Relaxed point defects in SnGe7Te8 (R3m)

Each is one defect in a periodic cell, named by the atoms that it adds and removes. Nearby atoms may have rearranged, and its site needn't be the most stable one. Unless it was free, the lattice is the bulk crystal's, which may come from another functional.

One Ge vacancy (Ge27Sn4Te32), relaxed in r2SCAN+rVV10:
63
Lattice="-8.4153 -4.8586 7.2788 0 9.7171 7.2788 -8.4153 4.8586 -7.2788" pbc="T T T"
Te -10.536 3.634 -5.161
Te -6.295 3.634 -5.161
Te -8.415 7.307 -5.161
Te -14.66 1.253 -1.605
Te -10.574 1.253 -1.598
Te -6.256 1.253 -1.598
Te -2.171 1.253 -1.605
Te -12.617 4.792 -1.598
Te -4.214 4.792 -1.598
Te -10.458 8.531 -1.598
Te -6.372 8.531 -1.598
Te -8.415 12.069 -1.605
Te -8.415 4.859 -1.542
Ge -10.524 3.641 -0.1
Ge -6.306 3.641 -0.1
Ge -8.415 7.294 -0.1
Sn -8.415 0.041 0.055
Sn -12.587 7.267 0.055
Sn -4.243 7.267 0.055
Te -10.534 -1.246 2.092
Te -6.296 -1.246 2.092
Te -12.604 2.44 2.081
Te -4.226 2.44 2.081
Te -8.415 2.459 2.1
Te -14.761 6.075 2.092
Te -10.493 6.058 2.1
Te -6.337 6.058 2.1
Te -2.069 6.075 2.092
Te -12.642 9.746 2.092
Te -8.415 9.696 2.081
Te -4.188 9.746 2.092
Ge -14.702 1.229 3.543
Ge -10.456 1.236 3.489
Ge -6.375 1.236 3.489
Ge -2.129 1.229 3.543
Ge -12.573 4.903 3.489
Ge -4.257 4.903 3.489
Ge -10.533 8.437 3.489
Ge -6.298 8.437 3.489
Ge -8.415 12.118 3.543
Te -10.475 3.669 5.648
Te -6.355 3.669 5.648
Te -8.415 7.237 5.648
Te -8.415 0.014 5.704
Te -12.611 7.281 5.704
Te -4.22 7.281 5.704
Ge -10.53 -1.205 7.148
Ge -6.3 -1.205 7.148
Ge -8.415 2.479 7.09
Ge -10.476 6.049 7.09
Ge -6.354 6.049 7.09
Ge -14.724 6.059 7.148
Ge -2.107 6.059 7.148
Ge -12.609 9.722 7.148
Ge -4.222 9.722 7.148
Te -8.415 4.859 9.334
Ge -10.503 3.653 10.792
Ge -6.327 3.653 10.792
Ge -8.415 7.27 10.792
Ge -8.415 -0.002 10.854
Ge -12.625 7.289 10.854
Ge -4.206 7.289 10.854
Sn -8.415 4.859 14.552
